Relaxed structures: F-43m ZnSe(110) on R-3m B(11-20)

3 cells of ZnSe(110) on 2 of B(11-20), with [1-12] along [2-201]; the film is strained by +4.5% and +0.1% in the plane and −1.0% along its normal. The learned potential PET-MAD placed the film on the substrate, for up to three pairs of terminations. DFT then relaxed up to 6 Å on each side of the interface, with the rest of the substrate held and the rest of the film rigid, and the same atoms of each slab alone.

The interface (168 B, 30 Se and 30 Zn atoms), relaxed in r2SCAN+rVV10:
228
Lattice="0.2787 7.0191 0 -10.0747 0 0 0 0 50.4" pbc="T T F"
B -9.24 3.04 7.064
B -4.202 3.04 7.064
B -5.589 3.967 7.057
B -0.551 3.967 7.057
B -5.591 2.414 7.583
B -0.554 2.414 7.583
B -9.243 4.593 7.585
B -4.206 4.593 7.585
B -9.158 1.841 8.413
B -4.12 1.841 8.413
B -8.22 3.441 8.378
B -3.183 3.441 8.378
B -6.607 3.571 8.376
B -1.57 3.571 8.376
B -5.671 5.17 8.409
B -0.634 5.17 8.409
B -8.306 0.564 9.255
B -3.269 0.564 9.255
B -5.717 2.305 9.256
B -0.68 2.305 9.256
B -9.111 4.705 9.261
B -4.074 4.705 9.261
B -6.525 6.45 9.258
B -1.488 6.45 9.258
B -9.2 2.989 9.807
B -4.162 2.989 9.807
B -5.628 4.022 9.801
B -0.591 4.022 9.801
B -6.717 1.127 9.872
B -1.68 1.127 9.872
B -8.111 5.889 9.87
B -3.073 5.889 9.87
B -9.234 0.085 10.758
B -4.197 0.085 10.758
B -8.213 1.534 10.758
B -3.176 1.534 10.758
B -6.617 5.478 10.76
B -1.58 5.478 10.76
B -5.596 6.931 10.761
B -0.558 6.931 10.761
B -6.703 1.17 11.63
B -1.665 1.17 11.63
B -8.13 5.848 11.627
B -3.092 5.848 11.627
B -9.216 2.991 11.755
B -4.178 2.991 11.755
B -5.617 4.028 11.755
B -0.58 4.028 11.755
B -8.275 0.519 12.193
B -3.238 0.519 12.193
B -6.558 6.5 12.193
B -1.52 6.5 12.193
B -5.74 2.331 12.327
B -0.703 2.331 12.327
B -9.093 4.688 12.327
B -4.056 4.688 12.327
B -9.252 1.96 13.198
B -4.215 1.96 13.198
B -8.246 3.439 13.198
B -3.209 3.439 13.198
B -6.587 3.58 13.198
B -1.55 3.58 13.198
B -5.581 5.06 13.198
B -0.544 5.06 13.198
B -5.74 2.331 14.069
B -0.703 2.331 14.069
B -9.093 4.688 14.069
B -4.056 4.688 14.069
B -8.275 0.519 14.203
B -3.238 0.519 14.203
B -6.558 6.5 14.203
B -1.52 6.5 14.203
B -9.216 2.991 14.641
B -4.178 2.991 14.641
B -5.617 4.028 14.641
B -0.58 4.028 14.641
B -6.713 1.179 14.775
B -1.676 1.179 14.775
B -8.12 5.84 14.775
B -3.082 5.84 14.775
B -9.245 0.07 15.646
B -4.208 0.07 15.646
B -8.239 1.55 15.646
B -3.202 1.55 15.646
B -6.594 5.469 15.646
B -1.557 5.469 15.646
B -5.588 6.949 15.646
B -0.551 6.949 15.646
B -6.713 1.179 16.517
B -1.676 1.179 16.517
B -8.12 5.84 16.517
B -3.082 5.84 16.517
B -9.216 2.991 16.651
B -4.178 2.991 16.651
B -5.617 4.028 16.651
B -0.58 4.028 16.651
B -8.275 0.519 17.089
B -3.238 0.519 17.089
B -6.558 6.5 17.089
B -1.52 6.5 17.089
B -5.74 2.331 17.223
B -0.703 2.331 17.223
B -9.093 4.688 17.223
B -4.056 4.688 17.223
B -9.252 1.96 18.094
B -4.215 1.96 18.094
B -8.246 3.439 18.094
B -3.209 3.439 18.094
B -6.587 3.58 18.094
B -1.55 3.58 18.094
B -5.581 5.06 18.094
B -0.544 5.06 18.094
B -5.74 2.331 18.965
B -0.703 2.331 18.965
B -9.093 4.688 18.965
B -4.056 4.688 18.965
B -8.275 0.519 19.099
B -3.238 0.519 19.099
B -6.558 6.5 19.099
B -1.52 6.5 19.099
B -9.224 3.003 19.55
B -4.18 2.993 19.547
B -5.619 4.029 19.541
B -0.597 4.03 19.539
B -6.705 1.168 19.663
B -1.664 1.179 19.697
B -8.124 5.849 19.651
B -3.089 5.842 19.681
B -9.242 0.07 20.529
B -8.22 1.524 20.526
B -6.604 5.479 20.514
B -1.568 5.465 20.542
B -5.583 6.938 20.527
B -4.195 0.065 20.552
B -3.186 1.53 20.567
B -0.555 6.935 20.554
B -6.708 1.135 21.41
B -8.114 5.866 21.39
B -3.067 5.852 21.445
B -1.681 1.127 21.469
B -9.236 3.006 21.466
B -5.567 4.014 21.492
B -0.611 4.003 21.53
B -4.165 2.972 21.559
B -8.273 0.537 22.011
B -6.517 6.442 22.009
B -3.281 0.551 22.065
B -5.748 2.28 22.101
B -0.67 2.28 22.145
B -9.113 4.718 22.053
B -4.023 4.689 22.143
B -1.474 6.426 22.06
B -9.131 1.906 22.82
B -8.208 3.493 22.805
B -6.586 3.599 22.84
B -4.206 1.831 22.945
B -0.573 5.127 22.904
B -5.621 5.157 22.874
B -3.212 3.4 23.05
B -1.526 3.503 23.075
B -5.803 2.371 23.846
B -9.047 4.735 23.807
B -0.423 2.281 23.908
B -4.143 4.676 23.897
B -5.606 3.976 24.146
B -8.932 2.972 24.244
B -0.364 3.963 24.306
B -4.253 2.944 24.415
Zn -8.322 6.635 24.352
Se -1.001 0.802 25.186
Se -7.47 1.945 25.338
Se -3.491 5.977 25.286
Zn -3.361 1.752 25.742
Zn -1.503 4.864 25.832
Se -6.93 5.813 27.273
Zn -7.687 3.529 27.424
Se -0.214 3.726 27.549
Zn -4.529 5.864 27.526
Zn -1.067 1.405 27.556
Se -3.554 1.004 27.971
Se -7.05 2.296 29.439
Zn -7.604 6.923 29.354
Se -0.29 0.064 29.456
Se -3.576 4.677 29.464
Zn -4.596 2.458 29.559
Zn -1.091 4.844 29.556
Se -3.689 1.182 31.443
Zn -1.194 1.218 31.444
Se -0.237 3.522 31.443
Zn -7.818 3.558 31.444
Se -6.861 5.861 31.443
Zn -4.367 5.898 31.444
Zn -7.957 0.049 33.419
Se -0.377 0.012 33.419
Se -7 2.352 33.419
Zn -4.506 2.388 33.419
Se -3.549 4.691 33.419
Zn -1.055 4.728 33.419
Se -3.689 1.182 35.395
Zn -1.194 1.218 35.395
Se -0.237 3.522 35.395
Zn -7.818 3.558 35.395
Se -6.861 5.861 35.395
Zn -4.367 5.898 35.395
Zn -7.957 0.049 37.371
Se -0.377 0.012 37.37
Se -7 2.352 37.37
Zn -4.506 2.388 37.371
Se -3.549 4.691 37.37
Zn -1.055 4.728 37.371
Zn -1.199 1.227 39.324
Zn -7.822 3.566 39.324
Zn -4.371 5.906 39.324
Se -3.699 1.195 39.358
Se -0.248 3.535 39.358
Se -6.872 5.874 39.358
Se -0.381 0.012 41.314
Se -7.005 2.352 41.314
Se -3.553 4.692 41.314
Zn -7.96 0.049 41.38
Zn -4.508 2.389 41.38
Zn -1.057 4.728 41.38
Zn -1.437 1.567 42.819
Zn -8.061 3.907 42.819
Zn -4.61 6.247 42.819
Se -3.758 1.277 43.412
Se -0.307 3.617 43.412
Se -6.931 5.957 43.412

The strained slab of F-43m ZnSe(110) alone (30 Se and 30 Zn atoms), relaxed in r2SCAN+rVV10:
60
Lattice="0.2787 7.0191 0 -10.0747 0 0 0 0 32" pbc="T T F"
Se -0.485 0.029 6.998
Se -7.107 2.37 6.997
Se -3.658 4.711 6.994
Zn -8.239 0.322 7.59
Zn -4.788 2.662 7.59
Zn -1.337 5.001 7.589
Zn -1.235 1.144 9.028
Zn -7.858 3.483 9.028
Zn -4.408 5.823 9.026
Se -3.731 1.107 9.096
Se -0.28 3.447 9.097
Se -6.904 5.786 9.097
Se -7.05 2.292 11.052
Zn -4.55 2.323 11.084
Se -3.6 4.631 11.051
Zn -1.1 4.662 11.084
Zn -7.723 7.003 11.084
Se -0.148 6.97 11.052
Se -3.727 1.107 13.038
Zn -1.232 1.143 13.038
Se -0.276 3.446 13.038
Zn -7.856 3.483 13.038
Se -6.899 5.786 13.038
Zn -4.405 5.822 13.038
Se -7.039 2.276 15.013
Zn -4.544 2.313 15.014
Se -3.588 4.616 15.013
Zn -1.093 4.653 15.014
Zn -7.717 6.992 15.014
Se -0.137 6.956 15.013
Se -3.727 1.107 16.989
Zn -1.232 1.143 16.989
Se -0.276 3.446 16.989
Zn -7.856 3.483 16.989
Se -6.899 5.786 16.989
Zn -4.405 5.822 16.989
Se -7.039 2.276 18.965
Zn -4.544 2.313 18.965
Se -3.588 4.616 18.965
Zn -1.093 4.653 18.965
Zn -7.717 6.992 18.965
Se -0.137 6.956 18.965
Zn -1.237 1.151 20.919
Zn -7.861 3.491 20.919
Zn -4.41 5.831 20.919
Se -3.738 1.12 20.952
Se -0.286 3.459 20.952
Se -6.91 5.799 20.952
Se -7.043 2.276 22.908
Se -3.592 4.616 22.908
Se -0.141 6.956 22.908
Zn -4.547 2.313 22.975
Zn -1.096 4.653 22.975
Zn -7.719 6.993 22.975
Zn -1.476 1.492 24.413
Zn -8.099 3.832 24.413
Zn -4.648 6.171 24.413
Se -3.797 1.202 25.006
Se -0.346 3.542 25.006
Se -6.969 5.881 25.006
